Relaxed structures: P63/mmc WB2(0001) on Fm-3m Au(111)

1 cell of WB2(0001) on 1 of Au(111), with [1-210] along [10-1]; the film is strained by −3.3% and −3.3% in the plane and +2.0% along its normal. The learned potential PET-MAD placed the film on the substrate, for up to three pairs of terminations. DFT then relaxed up to 6 Å on each side of the interface, with the rest of the substrate held and the rest of the film rigid, and the same atoms of each slab alone.

The interface (5 Au, 8 B and 4 W atoms), relaxed in r2SCAN+rVV10:
17
Lattice="2.9074 0 0 -1.4537 2.5178 0 0 0 38.4" pbc="T T F"
Au 0.001 1.676 7.039
Au 1.454 2.514 9.466
Au 1.454 0.839 11.838
Au 0.002 1.679 14.205
Au -1.435 2.51 16.576
W 1.468 0.833 18.847
B -1.443 2.514 20.377
B 1.466 0.834 21.002
W -1.442 2.513 22.63
B 1.463 0.836 24.281
B 0.009 1.675 24.28
W -1.445 2.514 25.939
B 1.465 0.835 27.507
B -1.444 2.514 28.146
W 1.463 0.839 29.755
B 0.011 1.676 31.38
B -1.443 2.515 31.385

The strained slab of P63/mmc WB2(0001) alone (8 B and 4 W atoms), relaxed in r2SCAN+rVV10:
12
Lattice="2.9074 0 0 -1.4537 2.5178 0 0 0 25.6" pbc="T T F"
W 1.466 0.836 6.517
B -1.442 2.515 8.034
B 1.47 0.834 8.653
W -1.439 2.514 10.279
B 1.461 0.839 11.939
B 0.008 1.678 11.938
W -1.447 2.517 13.597
B 1.464 0.838 15.165
B -1.445 2.517 15.804
W 1.462 0.842 17.413
B 0.009 1.679 19.038
B -1.444 2.518 19.043
